Relaxed surfaces of SnCaF6 (R-3)

Miller indices refer to the conventional cell with roughly a = 5.4 Å, c = 14.9 Å. A slab's termination, or an adsorbate's site, needn't be the most stable one. Unless it was free, the lattice is the bulk crystal's, which may come from another functional.

A (0001) slab (6 Ca, 36 F and 6 Sn atoms), relaxed in r2SCAN with the first 18 atoms held:
48
Lattice="5.6644 0 0 0 9.8111 0 0 0 29.721" pbc="T T F"
Ca 0 3.27 12.41
Ca 2.832 8.176 12.41
F 5.14 1.519 13.719
F 1.779 3.692 13.719
F 4.41 4.6 13.719
F 2.308 6.424 13.719
F 4.611 8.597 13.719
F 1.578 9.506 13.719
Sn 0 0 14.861
Sn 2.832 4.906 14.861
F 4.087 0.305 16.002
F 1.053 1.214 16.002
F 3.357 3.387 16.002
F 1.255 5.211 16.002
F 3.885 6.119 16.002
F 0.525 8.292 16.002
Ca 2.832 1.635 17.311
Ca 0 6.541 17.311
F 1.826 0.512 8.839
F 5.031 7.636 8.92
F 4.405 1.582 9.017
F 1.687 6.2 9.124
F 1.912 3.341 9.393
Ca 5.578 9.608 9.721
F 4.835 4.601 9.79
Sn 2.745 1.78 10.054
Sn 0.098 6.245 10.167
F 3.523 0.044 10.908
F 0.973 8.028 11.012
F 1.057 1.438 11.168
F 4.258 6.888 11.316
F 3.651 2.624 11.564
F 0.844 5.277 11.716
F 4.82 4.534 18.005
F 2.013 7.187 18.157
F 1.406 2.923 18.405
F 4.607 8.373 18.553
F 4.692 1.783 18.709
F 2.141 9.767 18.814
Sn 5.566 3.566 19.554
Sn 2.919 8.031 19.667
F 0.829 5.211 19.931
Ca 0.086 0.203 20.001
F 3.753 6.47 20.328
F 3.977 3.611 20.597
F 1.26 8.229 20.704
F 0.633 2.175 20.801
F 3.839 9.299 20.882
